Relaxed structures from a DFT study of B substituting for Si at the (131) twin boundary in C54 TiSi2

They can include metastable forms and reference structures, such as a clean host or a free molecule. Learned potentials proposed many of the starting structures, and made any amorphous part.

A periodic cell (BSi95Ti48), relaxed in r2SCAN with the first 24 atoms held:
144
Lattice="6.2638 7.4844 0 -3.5063 7.4844 0 0 0 27.4326" pbc="T T T"
Ti 1.402 2.964 0.413
Si 0.336 5.353 0.404
Si -0.906 8.06 0.448
Si 3.979 8.061 0.448
Ti 2.78 10.448 0.413
Si 1.715 12.837 0.404
Si 0.205 0.773 0.925
Si 1.583 8.257 0.925
Ti -2.142 5.871 0.962
Ti 2.743 5.87 0.962
Si -1.057 3.393 1.124
Si 0.322 10.877 1.124
Si 1.327 4.375 25.55
Ti 0.109 6.912 25.626
Ti 4.994 6.912 25.626
Si 2.706 11.86 25.55
Si -0.995 9.371 25.68
Si 3.89 9.371 25.68
Si -2.344 6.435 25.895
Si 2.541 6.435 25.895
Si 0.037 1.687 26.008
Si 1.417 9.171 26.008
Ti -1.098 4.062 26.09
Ti 0.281 11.545 26.09
Ti 0.242 6.973 2.629
Ti 5.127 6.97 2.626
Si 1.444 4.5 2.737
Si -0.931 9.43 2.669
Si 3.953 9.428 2.668
Si 2.821 11.984 2.733
Ti 0.139 2.373 3.241
Si -1.009 4.828 3.233
Si 3.877 4.828 3.237
Ti 1.518 9.856 3.241
Si -2.207 7.365 3.301
Si 2.679 7.365 3.304
Ti 2.586 3.514 4.998
Si 1.407 5.989 4.977
Si 0.254 8.516 5.018
Si 5.137 8.517 5.019
Ti 3.963 10.997 4.994
Si 2.784 13.471 4.97
Ti -1.04 6.377 5.548
Si -2.195 8.849 5.513
Si 2.689 8.85 5.521
Si 0.14 3.901 5.577
Ti 3.848 6.378 5.554
Si 1.523 11.384 5.582
Si -1.147 2.489 7.216
Si 0.24 9.98 7.218
Si -2.307 5.03 7.309
Si 2.576 5.036 7.317
Ti -3.467 7.501 7.274
Ti 1.414 7.514 7.292
Ti 1.296 2.893 7.838
Si 0.13 5.377 7.813
Si 1.513 12.852 7.824
Si -1.029 7.904 7.883
Si 3.86 7.898 7.889
Ti 2.676 10.377 7.864
Ti -1.144 4.012 9.545
Si -2.296 6.487 9.543
Si 2.581 6.498 9.547
Si -0.024 1.524 9.559
Si 1.436 8.999 9.589
Ti 0.24 11.503 9.565
Si -1.155 9.39 9.999
Si 1.29 4.421 10.13
Si 3.814 9.367 10.107
Ti 0.134 6.911 10.184
Ti 5.024 6.866 10.156
Si 2.681 11.877 10.172
B 0.234 8.936 11.473
Si 0.039 3.078 11.853
Ti -2.16 8.074 11.9
Ti 2.534 8.064 11.946
Si -1.128 5.614 11.988
Si 3.747 5.6 11.977
Si 1.418 10.522 12
Si 5.085 8.476 12.191
Ti 2.462 3.426 12.335
Si 1.318 5.788 12.277
Si 2.726 13.303 12.294
Ti 3.862 10.917 12.383
Si 1.108 2.107 14.104
Ti -0.006 4.508 14.134
Si -1.192 6.948 14.149
Ti 1.384 12.02 14.14
Si 3.707 6.928 14.172
Si 2.489 9.598 14.152
Si 1.208 6.779 14.526
Ti 0.079 9.135 14.519
Si 2.595 14.202 14.646
Ti 4.956 9.117 14.672
Si 2.456 4.112 14.806
Si 3.837 11.587 14.839
Ti 2.54 7.995 16.338
Si -0.04 2.996 16.448
Si 3.715 5.54 16.375
Si -1.182 5.567 16.356
Ti -2.357 8.007 16.35
Si 1.327 10.46 16.408
Ti 1.259 5.135 16.909
Si -1.095 10.144 16.904
Si 3.785 10.141 16.939
Ti 2.635 12.596 16.942
Si 0.097 7.632 16.955
Si 4.982 7.606 17.006
Si -0.026 1.498 18.675
Ti -1.201 3.975 18.697
Si -2.374 6.456 18.716
Si 2.508 6.455 18.707
Si 1.358 8.982 18.657
Ti 0.178 11.453 18.685
Si 0.073 6.123 19.199
Si 4.954 6.115 19.217
Ti -1.084 8.598 19.231
Ti 3.797 8.592 19.244
Si 1.244 3.59 19.264
Si 2.619 11.068 19.274
Si 2.517 4.991 20.915
Si 3.892 12.476 20.921
Ti 1.335 7.461 20.968
Ti 6.219 7.462 20.975
Si 0.173 9.937 20.998
Si 5.058 9.936 21.006
Si 1.242 2.108 21.501
Ti 0.075 4.597 21.532
Si 2.619 9.591 21.506
Ti 1.453 12.076 21.54
Si -1.105 7.072 21.568
Si 3.778 7.069 21.575
Ti 2.508 3.46 23.235
Si 0.163 8.464 23.239
Si 5.047 8.465 23.241
Ti 3.886 10.944 23.238
Si 1.357 5.949 23.267
Si 2.737 13.433 23.27
Si 0.063 3.075 23.83
Si -1.075 5.589 23.767
Si 3.809 5.589 23.77
Si 1.44 10.557 23.833
Ti -2.274 8.087 23.862
Ti 2.61 8.087 23.863

A periodic cell (BSi95Ti48), relaxed in r2SCAN with the first 24 atoms held:
144
Lattice="6.2638 7.4844 0 -3.5063 7.4844 0 0 0 27.4326" pbc="T T T"
Ti 1.402 2.964 0.413
Si 0.336 5.353 0.404
Si -0.906 8.06 0.448
Si 3.979 8.061 0.448
Ti 2.78 10.448 0.413
Si 1.715 12.837 0.404
Si 0.205 0.773 0.925
Si 1.583 8.257 0.925
Ti -2.142 5.871 0.962
Ti 2.743 5.87 0.962
Si -1.057 3.393 1.124
Si 0.322 10.877 1.124
Si 1.327 4.375 25.55
Ti 0.109 6.912 25.626
Ti 4.994 6.912 25.626
Si 2.706 11.86 25.55
Si -0.995 9.371 25.68
Si 3.89 9.371 25.68
Si -2.344 6.435 25.895
Si 2.541 6.435 25.895
Si 0.037 1.687 26.008
Si 1.417 9.171 26.008
Ti -1.098 4.062 26.09
Ti 0.281 11.545 26.09
Ti 0.244 6.972 2.625
Ti 5.13 6.971 2.625
Si 1.446 4.499 2.733
Si -0.929 9.43 2.668
Si 3.956 9.429 2.667
Si 2.825 11.983 2.731
Ti 0.142 2.372 3.239
Si -1.005 4.828 3.232
Si 3.881 4.828 3.232
Ti 1.521 9.856 3.236
Si -2.203 7.366 3.299
Si 2.681 7.366 3.297
Ti 2.592 3.514 4.991
Si 1.413 5.992 4.968
Si 0.26 8.52 5.017
Si 5.145 8.517 5.017
Ti 3.97 10.997 4.99
Si 2.793 13.472 4.967
Ti -1.03 6.378 5.539
Ti 3.855 6.377 5.539
Si 2.695 8.849 5.511
Si -2.188 8.851 5.513
Si 0.149 3.9 5.569
Si 1.528 11.383 5.571
Si -1.135 2.495 7.216
Si 0.243 9.977 7.214
Si -2.299 5.032 7.296
Si 2.582 5.04 7.294
Ti -3.459 7.508 7.271
Ti 1.423 7.512 7.278
Si 0.138 5.379 7.802
Ti 2.68 10.374 7.847
Si 1.518 12.862 7.803
Ti 1.309 2.897 7.852
Si -1.02 7.904 7.882
Si 3.864 7.903 7.875
Ti -1.119 4.01 9.528
Si -2.295 6.475 9.534
Si 2.591 6.493 9.533
Ti 0.248 11.516 9.536
Si 0.006 1.528 9.578
Si 1.399 9.012 9.574
Si 1.31 4.405 10.143
Ti 5.024 6.87 10.142
Si -1.066 9.396 10.069
Si 3.792 9.376 10.074
Si 2.717 11.906 10.111
Ti 0.144 6.871 10.15
Si 0.02 3.091 11.885
Ti -2.274 8.019 11.924
Si -1.155 5.557 11.959
Si 3.749 5.567 11.951
Ti 2.612 8.052 11.965
Si 5.057 8.51 12.15
Si 0.172 8.582 12.058
Si 1.325 5.784 12.289
Si 2.68 13.219 12.251
Ti 2.503 3.417 12.387
Ti 3.732 10.861 12.354
B 1.346 10.058 12.694
Si 1.087 2.13 14.123
Ti -0.016 4.518 14.136
Ti 1.351 11.966 14.106
Si -1.201 6.915 14.154
Si 3.694 6.897 14.162
Si 2.495 9.615 14.272
Si 1.192 6.718 14.608
Ti 0.054 9.116 14.635
Ti 4.942 9.11 14.646
Si 2.584 14.205 14.584
Si 2.434 4.11 14.842
Si 3.825 11.616 14.813
Ti -2.367 7.995 16.334
Ti 2.52 7.991 16.343
Si -0.057 2.983 16.447
Si -1.189 5.549 16.378
Si 3.702 5.543 16.377
Si 1.314 10.472 16.461
Ti 1.247 5.118 16.936
Si -1.119 10.136 16.939
Si 3.772 10.144 16.939
Ti 2.629 12.6 16.947
Si 0.08 7.612 17.004
Si 4.972 7.604 16.997
Si -0.03 1.495 18.675
Ti -1.209 3.97 18.698
Si -2.386 6.454 18.723
Si 2.5 6.451 18.723
Si 1.346 8.981 18.677
Ti 0.171 11.453 18.698
Si 0.063 6.117 19.218
Si 4.947 6.118 19.215
Ti -1.093 8.59 19.25
Ti 3.792 8.591 19.245
Si 1.234 3.583 19.283
Si 2.614 11.068 19.285
Si 2.509 4.99 20.926
Si 3.888 12.475 20.927
Ti 1.329 7.459 20.978
Ti 6.215 7.46 20.977
Si 0.167 9.935 21.009
Si 5.052 9.935 21.009
Si 1.236 2.106 21.512
Ti 0.069 4.592 21.543
Si 2.615 9.59 21.511
Ti 1.448 12.075 21.542
Si -1.111 7.069 21.58
Si 3.774 7.069 21.578
Ti 2.506 3.459 23.24
Si 0.16 8.463 23.245
Si 5.045 8.463 23.244
Ti 3.884 10.943 23.241
Si 1.355 5.947 23.273
Si 2.733 13.431 23.272
Si 0.06 3.072 23.834
Si -1.078 5.588 23.771
Si 3.807 5.588 23.771
Si 1.439 10.557 23.835
Ti -2.277 8.085 23.866
Ti 2.608 8.085 23.865

A periodic cell (BSi95Ti48), relaxed in r2SCAN with the first 24 atoms held:
144
Lattice="6.2638 7.4844 0 -3.5063 7.4844 0 0 0 27.4326" pbc="T T T"
Ti 1.402 2.964 0.413
Si 0.336 5.353 0.404
Si -0.906 8.06 0.448
Si 3.979 8.061 0.448
Ti 2.78 10.448 0.413
Si 1.715 12.837 0.404
Si 0.205 0.773 0.925
Si 1.583 8.257 0.925
Ti -2.142 5.871 0.962
Ti 2.743 5.87 0.962
Si -1.057 3.393 1.124
Si 0.322 10.877 1.124
Si 1.327 4.375 25.55
Ti 0.109 6.912 25.626
Ti 4.994 6.912 25.626
Si 2.706 11.86 25.55
Si -0.995 9.371 25.68
Si 3.89 9.371 25.68
Si -2.344 6.435 25.895
Si 2.541 6.435 25.895
Si 0.037 1.687 26.008
Si 1.417 9.171 26.008
Ti -1.098 4.062 26.09
Ti 0.281 11.545 26.09
Ti 0.238 6.963 2.627
Ti 5.124 6.965 2.628
Si 1.439 4.491 2.734
Si -0.936 9.422 2.668
Si 3.949 9.422 2.669
Si 2.819 11.975 2.735
Ti 0.134 2.362 3.247
Si -1.013 4.819 3.244
Si 3.873 4.818 3.24
Ti 1.512 9.846 3.245
Si -2.21 7.356 3.31
Si 2.674 7.354 3.306
Ti 2.576 3.495 4.998
Si 1.396 5.97 4.976
Si 0.243 8.501 5.023
Si 5.131 8.5 5.026
Ti 3.958 10.981 5.004
Si 2.778 13.457 4.979
Si -2.206 8.833 5.532
Si 2.681 8.829 5.52
Si 0.137 3.877 5.594
Ti -1.046 6.36 5.564
Ti 3.838 6.356 5.551
Si 1.512 11.361 5.582
Si -1.151 2.47 7.238
Si 0.218 9.954 7.229
Si -2.32 5.009 7.322
Si 2.56 5.003 7.31
Ti -3.48 7.483 7.294
Ti 1.4 7.482 7.282
Si 0.117 5.346 7.835
Ti 2.662 10.347 7.849
Si 1.492 12.828 7.812
Ti 1.281 2.862 7.889
Si -1.039 7.881 7.906
Si 3.839 7.874 7.885
Si 2.559 6.456 9.541
Si -0.008 1.496 9.612
Ti -1.152 3.988 9.583
Si -2.313 6.47 9.553
Si 1.361 8.986 9.578
Ti 0.219 11.472 9.555
Ti 5 6.836 10.136
Si -1.097 9.328 10.127
Si 3.794 9.345 10.068
Si 2.662 11.861 10.133
Si 1.291 4.367 10.186
Ti 0.121 6.842 10.166
Ti 2.583 8.029 11.928
Si 1.4 10.545 11.877
Si -1.148 5.59 12.003
Si 3.727 5.588 11.974
Si 0.037 2.983 12.111
Ti -2.297 8.067 12.143
Si 5.016 8.434 12.123
Si 0.155 8.482 12.189
Si 1.318 5.766 12.292
Si 2.692 13.246 12.265
Ti 2.463 3.414 12.403
Ti 3.826 10.899 12.368
B 1.112 2.419 14.084
Si 2.472 9.617 14.147
Ti 1.35 12.018 14.134
Ti 0 4.545 14.164
Si -1.136 6.898 14.189
Si 3.705 6.963 14.17
Ti 5.066 9.189 14.542
Si 2.591 14.237 14.523
Si 1.236 6.753 14.61
Ti 0.005 9.152 14.635
Si 3.829 11.627 14.811
Si 2.401 4.044 14.851
Ti -2.347 8.082 16.209
Ti 2.544 8.026 16.341
Si 0.005 3.029 16.378
Si -1.178 5.586 16.37
Si 3.7 5.573 16.352
Si 1.342 10.487 16.432
Ti 1.258 5.156 16.946
Si 3.814 10.165 16.903
Ti 2.637 12.629 16.909
Si 5.005 7.643 16.955
Si 0.089 7.653 16.983
Si -1.086 10.168 16.956
Si -0.005 1.526 18.64
Ti -1.189 3.997 18.676
Si -2.37 6.486 18.693
Si 2.519 6.485 18.716
Si 1.363 9.001 18.667
Ti 0.19 11.485 18.695
Si 0.075 6.149 19.204
Si 4.967 6.15 19.186
Ti -1.077 8.617 19.242
Ti 3.817 8.62 19.218
Si 1.25 3.611 19.268
Si 2.634 11.092 19.256
Si 2.52 5.011 20.921
Si 3.902 12.497 20.905
Ti 1.339 7.48 20.973
Ti 6.227 7.482 20.96
Si 0.181 9.955 21.004
Si 5.065 9.955 20.993
Si 1.248 2.126 21.499
Ti 0.08 4.611 21.532
Si 2.628 9.609 21.494
Ti 1.461 12.097 21.524
Si -1.102 7.087 21.57
Si 3.787 7.09 21.563
Ti 2.511 3.47 23.236
Si 0.166 8.476 23.239
Si 5.051 8.476 23.235
Ti 3.89 10.956 23.229
Si 1.362 5.958 23.268
Si 2.74 13.444 23.261
Si 0.065 3.081 23.829
Si -1.074 5.597 23.766
Si 3.813 5.598 23.763
Si 1.446 10.567 23.828
Ti -2.272 8.095 23.86
Ti 2.614 8.095 23.859

A periodic cell (BSi95Ti48), relaxed in r2SCAN with the first 24 atoms held:
144
Lattice="6.2638 7.4844 0 -3.5063 7.4844 0 0 0 27.4326" pbc="T T T"
Ti 1.402 2.964 0.413
Si 0.336 5.353 0.404
Si -0.906 8.06 0.448
Si 3.979 8.061 0.448
Ti 2.78 10.448 0.413
Si 1.715 12.837 0.404
Si 0.205 0.773 0.925
Si 1.583 8.257 0.925
Ti -2.142 5.871 0.962
Ti 2.743 5.87 0.962
Si -1.057 3.393 1.124
Si 0.322 10.877 1.124
Si 1.327 4.375 25.55
Ti 0.109 6.912 25.626
Ti 4.994 6.912 25.626
Si 2.706 11.86 25.55
Si -0.995 9.371 25.68
Si 3.89 9.371 25.68
Si -2.344 6.435 25.895
Si 2.541 6.435 25.895
Si 0.037 1.687 26.008
Si 1.417 9.171 26.008
Ti -1.098 4.062 26.09
Ti 0.281 11.545 26.09
Ti 0.267 6.978 2.624
Ti 5.152 6.977 2.624
Si 1.466 4.506 2.732
Si -0.909 9.435 2.668
Si 3.976 9.435 2.668
Si 2.845 11.991 2.732
Ti 0.166 2.382 3.221
Si -0.978 4.84 3.219
Si 3.907 4.84 3.218
Ti 1.545 9.868 3.222
Si -2.179 7.373 3.282
Si 2.706 7.373 3.283
Ti 2.637 3.53 4.981
Si 1.462 6.006 4.957
Si 0.307 8.532 4.999
Si 5.194 8.533 5.004
Ti 4.016 11.016 4.984
Si 2.841 13.492 4.957
Ti -0.98 6.401 5.524
Ti 3.904 6.401 5.523
Si -2.135 8.874 5.491
Si 2.75 8.874 5.489
Si 0.198 3.92 5.554
Si 1.576 11.404 5.551
Si -1.054 2.522 7.205
Ti -3.389 7.533 7.239
Ti 1.496 7.533 7.239
Si 0.322 10.012 7.206
Si -2.226 5.063 7.285
Si 2.66 5.065 7.287
Ti 1.388 2.926 7.807
Si 0.22 5.411 7.782
Si -0.947 7.926 7.84
Si 3.937 7.93 7.846
Ti 2.769 10.409 7.799
Si 1.595 12.894 7.781
Si 0.124 1.574 9.53
Ti -1.039 4.068 9.508
Si -2.213 6.539 9.501
Si 2.67 6.531 9.492
Si 1.502 9.058 9.522
Ti 0.328 11.553 9.518
Si -0.943 9.429 10.033
Si 3.965 9.436 10.045
Si 1.398 4.462 10.135
Si 2.785 11.943 10.11
Ti 0.229 6.927 10.158
Ti 5.122 6.934 10.155
Si 1.499 10.586 11.744
Si 0.109 3.085 11.759
Si 3.82 5.539 11.816
Ti -2.098 8.049 11.801
Ti 2.777 8.079 11.78
Si -1.054 5.576 11.924
Si 0.336 8.558 12.237
Si 5.249 8.505 12.332
Ti 2.524 3.435 12.408
Ti 3.91 10.913 12.374
Si 2.755 13.341 12.367
Si 1.453 5.924 12.494
B 1.712 7.783 13.714
Si 0.923 1.98 14.029
Ti -0.091 4.416 14.114
Si 2.4 9.612 14.07
Ti 1.326 11.916 14.091
Si -1.503 6.876 14.162
Ti -0.107 9.011 14.72
Ti 4.785 9.047 14.767
Si 2.322 14.142 14.751
Si 2.377 4.032 14.851
Si 0.792 6.547 14.918
Si 3.763 11.573 14.87
Si 3.623 5.539 16.309
Ti 2.379 7.977 16.329
Ti -2.503 7.952 16.394
Si 1.223 10.439 16.426
Si -0.159 2.935 16.472
Si -1.292 5.493 16.458
Si -1.214 10.089 16.95
Ti 1.169 5.072 16.96
Si 4.823 7.561 17.008
Si 3.657 10.1 16.979
Ti 2.525 12.548 16.987
Si -0.043 7.597 17.062
Si -0.115 1.462 18.685
Ti -1.285 3.934 18.724
Si 2.435 6.435 18.713
Si 1.272 8.965 18.687
Ti 0.098 11.446 18.68
Si -2.467 6.417 18.752
Si -0.005 6.082 19.244
Si 4.877 6.097 19.247
Si 1.167 3.552 19.301
Ti -1.172 8.56 19.278
Ti 3.712 8.567 19.279
Si 2.532 11.046 19.306
Si 2.458 4.972 20.925
Si 3.834 12.455 20.94
Ti 1.282 7.444 20.977
Ti 6.166 7.44 20.992
Si 0.116 9.919 21.012
Si 5.002 9.913 21.022
Si 1.188 2.088 21.529
Si 2.566 9.576 21.533
Ti 0.021 4.573 21.559
Si 3.726 7.049 21.593
Si -1.156 7.051 21.598
Ti 1.396 12.057 21.565
Ti 2.48 3.452 23.244
Si 0.133 8.456 23.248
Ti 3.859 10.932 23.249
Si 1.327 5.937 23.275
Si 5.017 8.451 23.253
Si 2.707 13.418 23.282
Si 0.037 3.065 23.843
Si -1.1 5.58 23.781
Si 3.782 5.584 23.779
Si 1.414 10.55 23.844
Ti -2.301 8.078 23.873
Ti 2.583 8.078 23.873

A periodic cell (BSi95Ti48), relaxed in r2SCAN with the first 24 atoms held:
144
Lattice="6.2638 7.4844 0 -3.5063 7.4844 0 0 0 27.4326" pbc="T T T"
Ti 1.402 2.964 0.413
Si 0.336 5.353 0.404
Si -0.906 8.06 0.448
Si 3.979 8.061 0.448
Ti 2.78 10.448 0.413
Si 1.715 12.837 0.404
Si 0.205 0.773 0.925
Si 1.583 8.257 0.925
Ti -2.142 5.871 0.962
Ti 2.743 5.87 0.962
Si -1.057 3.393 1.124
Si 0.322 10.877 1.124
Si 1.327 4.375 25.55
Ti 0.109 6.912 25.626
Ti 4.994 6.912 25.626
Si 2.706 11.86 25.55
Si -0.995 9.371 25.68
Si 3.89 9.371 25.68
Si -2.344 6.435 25.895
Si 2.541 6.435 25.895
Si 0.037 1.687 26.008
Si 1.417 9.171 26.008
Ti -1.098 4.062 26.09
Ti 0.281 11.545 26.09
Ti 0.248 6.972 2.628
Ti 5.134 6.973 2.63
Si 1.449 4.5 2.737
Si -0.927 9.43 2.671
Si 3.959 9.43 2.672
Si 2.828 11.984 2.737
Ti 0.145 2.374 3.243
Si -1.001 4.829 3.237
Si 3.885 4.829 3.235
Ti 1.524 9.858 3.24
Si -2.199 7.366 3.305
Si 2.685 7.365 3.301
Ti 2.598 3.517 4.999
Si 1.418 5.991 4.976
Si 0.266 8.52 5.023
Si 5.153 8.519 5.026
Ti 3.979 11.001 5.003
Si 2.8 13.477 4.98
Ti 3.86 6.38 5.547
Si -2.181 8.856 5.525
Si 2.705 8.852 5.516
Si 0.158 3.901 5.587
Ti -1.024 6.383 5.557
Si 1.535 11.384 5.579
Si -1.118 2.499 7.233
Si 0.254 9.981 7.225
Si -2.285 5.037 7.32
Si 2.598 5.035 7.311
Ti -3.446 7.513 7.29
Ti 1.435 7.511 7.28
Si 0.154 5.379 7.827
Ti 2.696 10.379 7.842
Si 1.531 12.864 7.81
Ti 1.319 2.896 7.867
Si -1.006 7.909 7.898
Si 3.875 7.903 7.879
Si 2.602 6.504 9.544
Ti 0.26 11.512 9.544
Si 0.034 1.538 9.601
Ti -1.11 4.029 9.567
Si -2.275 6.51 9.559
Si 1.402 9.027 9.576
Si -1.046 9.385 10.109
Si 3.839 9.384 10.062
Si 2.705 11.899 10.13
Si 1.336 4.416 10.167
Ti 0.161 6.884 10.175
Ti 5.04 6.882 10.155
Si 1.436 10.591 11.848
Si 0.084 3.107 11.927
Ti 2.644 8.076 11.92
Si -1.117 5.616 12.005
Si 3.757 5.623 11.979
Ti -2.243 8.08 12.017
Si 0.21 8.536 12.2
Si 5.093 8.53 12.157
Si 1.356 5.818 12.324
Si 2.724 13.276 12.287
Ti 3.867 10.923 12.373
Ti 2.506 3.469 12.464
Si 2.467 9.626 14.133
Ti 1.318 11.991 14.128
Ti 0.032 4.551 14.175
Si -1.16 6.919 14.2
Si 3.697 6.94 14.167
Si 1.171 2.304 14.301
Ti 4.963 9.127 14.64
Si 2.579 14.223 14.585
Si 1.221 6.704 14.658
Ti 0.065 9.129 14.669
B 2.503 3.963 14.836
Si 3.827 11.606 14.822
Si 3.607 5.421 16.212
Ti -2.371 8.01 16.327
Ti 2.524 7.992 16.339
Si -1.204 5.549 16.387
Si -0.081 2.99 16.481
Si 1.333 10.46 16.453
Si -1.114 10.226 16.8
Ti 1.23 5.113 16.907
Si 3.767 10.142 16.925
Ti 2.599 12.605 16.918
Si 0.076 7.62 16.995
Si 4.951 7.561 16.985
Si -0.045 1.485 18.647
Ti -1.223 3.969 18.7
Si 2.49 6.443 18.69
Si -2.398 6.453 18.711
Si 1.335 8.979 18.67
Ti 0.154 11.449 18.677
Si 0.053 6.117 19.204
Si 4.933 6.111 19.194
Ti -1.104 8.596 19.232
Ti 3.78 8.587 19.232
Si 1.225 3.582 19.256
Si 2.598 11.073 19.268
Si 2.5 4.987 20.909
Si 3.878 12.474 20.918
Ti 1.321 7.459 20.966
Ti 6.204 7.458 20.965
Si 0.158 9.933 20.998
Si 5.044 9.93 20.998
Si 1.228 2.105 21.499
Ti 0.061 4.59 21.533
Si 2.606 9.589 21.504
Ti 1.438 12.075 21.534
Si -1.119 7.068 21.569
Si 3.765 7.065 21.567
Ti 2.501 3.458 23.234
Si 0.156 8.463 23.235
Si 5.04 8.461 23.236
Ti 3.88 10.943 23.234
Si 1.351 5.946 23.262
Si 2.729 13.431 23.265
Si 0.056 3.072 23.831
Si -1.082 5.589 23.767
Si 3.803 5.588 23.767
Si 1.435 10.557 23.832
Ti -2.281 8.086 23.861
Ti 2.604 8.085 23.863

A periodic cell (BSi95Ti48), relaxed in r2SCAN with the first 24 atoms held:
144
Lattice="6.2638 7.4844 0 -3.5063 7.4844 0 0 0 27.4326" pbc="T T T"
Ti 1.402 2.964 0.413
Si 0.336 5.353 0.404
Si -0.906 8.06 0.448
Si 3.979 8.061 0.448
Ti 2.78 10.448 0.413
Si 1.715 12.837 0.404
Si 0.205 0.773 0.925
Si 1.583 8.257 0.925
Ti -2.142 5.871 0.962
Ti 2.743 5.87 0.962
Si -1.057 3.393 1.124
Si 0.322 10.877 1.124
Si 1.327 4.375 25.55
Ti 0.109 6.912 25.626
Ti 4.994 6.912 25.626
Si 2.706 11.86 25.55
Si -0.995 9.371 25.68
Si 3.89 9.371 25.68
Si -2.344 6.435 25.895
Si 2.541 6.435 25.895
Si 0.037 1.687 26.008
Si 1.417 9.171 26.008
Ti -1.098 4.062 26.09
Ti 0.281 11.545 26.09
Ti 0.247 6.97 2.626
Ti 5.132 6.97 2.624
Si 1.448 4.498 2.732
Si -0.927 9.428 2.667
Si 3.957 9.428 2.668
Si 2.827 11.982 2.732
Ti 0.144 2.371 3.234
Si -1.001 4.828 3.231
Si 3.883 4.827 3.233
Ti 1.523 9.856 3.236
Si -2.202 7.363 3.296
Si 2.684 7.364 3.298
Ti 2.597 3.512 4.995
Si 1.419 5.987 4.97
Si 0.266 8.513 5.014
Si 5.149 8.516 5.012
Ti 3.975 10.996 4.99
Si 2.796 13.47 4.967
Ti -1.026 6.375 5.538
Ti 3.86 6.378 5.544
Si -2.181 8.847 5.505
Si 2.702 8.852 5.516
Si 0.154 3.896 5.57
Si 1.534 11.38 5.576
Si -1.126 2.493 7.217
Si 0.259 9.975 7.221
Si -2.288 5.028 7.298
Si 2.597 5.034 7.306
Ti -3.453 7.506 7.264
Ti 1.434 7.504 7.271
Ti 1.319 2.89 7.823
Si 0.148 5.371 7.804
Ti 2.695 10.376 7.85
Si 1.532 12.859 7.806
Si -1.014 7.893 7.864
Si 3.875 7.901 7.881
Si 0.033 1.535 9.548
Ti -1.125 4.019 9.547
Si -2.288 6.496 9.521
Si 2.6 6.503 9.54
Ti 0.262 11.511 9.535
Si 1.411 9.014 9.578
Si -1.036 9.384 10.045
Si 1.325 4.402 10.125
Ti 0.151 6.874 10.145
Si 3.837 9.369 10.085
Si 2.699 11.9 10.144
Ti 5.039 6.885 10.153
Si 0.049 3.068 11.835
Ti -2.243 8.027 11.842
Si 1.429 10.579 11.86
Si -1.135 5.602 11.953
Si 3.76 5.609 11.979
Ti 2.633 8.044 11.97
Si 0.194 8.516 12.174
Si 5.101 8.495 12.239
Si 1.336 5.782 12.294
Ti 2.474 3.418 12.387
Ti 3.855 10.918 12.414
Si 2.704 13.351 12.37
B -3.495 7.46 13.96
Si 1.049 2.049 14.098
Ti -0.037 4.497 14.127
Ti 1.35 11.998 14.124
Si -1.337 6.929 14.164
Si 3.936 6.909 14.199
Si 2.418 9.646 14.151
Si 1.172 6.743 14.562
Ti 0.018 9.097 14.678
Ti 4.887 9.178 14.731
Si 2.432 4.07 14.836
Si 3.774 11.65 14.862
Si 3.714 5.546 16.312
Ti -2.41 7.999 16.276
Ti 2.524 8.006 16.298
Si -1.22 5.592 16.356
Si 1.3 10.477 16.448
Si -0.067 3 16.466
Ti 1.237 5.136 16.905
Si -1.132 10.136 16.941
Si 3.75 10.155 16.948
Si 0.063 7.625 16.993
Si 4.969 7.582 16.987
Ti 2.61 12.571 17.008
Si -0.038 1.501 18.666
Ti -1.222 3.984 18.7
Si -2.387 6.467 18.722
Si 2.495 6.457 18.704
Si 1.344 8.982 18.678
Ti 0.166 11.461 18.696
Si 0.061 6.128 19.206
Si 4.941 6.124 19.221
Ti -1.098 8.596 19.247
Ti 3.787 8.588 19.24
Si 1.225 3.592 19.273
Si 2.605 11.065 19.302
Si 2.507 4.997 20.919
Si 3.881 12.479 20.931
Ti 1.324 7.461 20.975
Ti 6.21 7.468 20.983
Si 0.163 9.937 21.011
Si 5.048 9.937 21.005
Si 1.233 2.112 21.509
Ti 0.065 4.597 21.541
Si 2.61 9.588 21.517
Ti 1.444 12.079 21.546
Si -1.115 7.075 21.575
Si 3.769 7.072 21.578
Ti 2.503 3.462 23.238
Si 0.157 8.464 23.243
Si 5.041 8.466 23.245
Ti 3.882 10.945 23.24
Si 1.352 5.949 23.27
Si 2.732 13.433 23.274
Si 0.058 3.074 23.834
Si -1.08 5.59 23.771
Si 3.804 5.591 23.771
Si 1.436 10.558 23.836
Ti -2.28 8.088 23.865
Ti 2.605 8.086 23.867
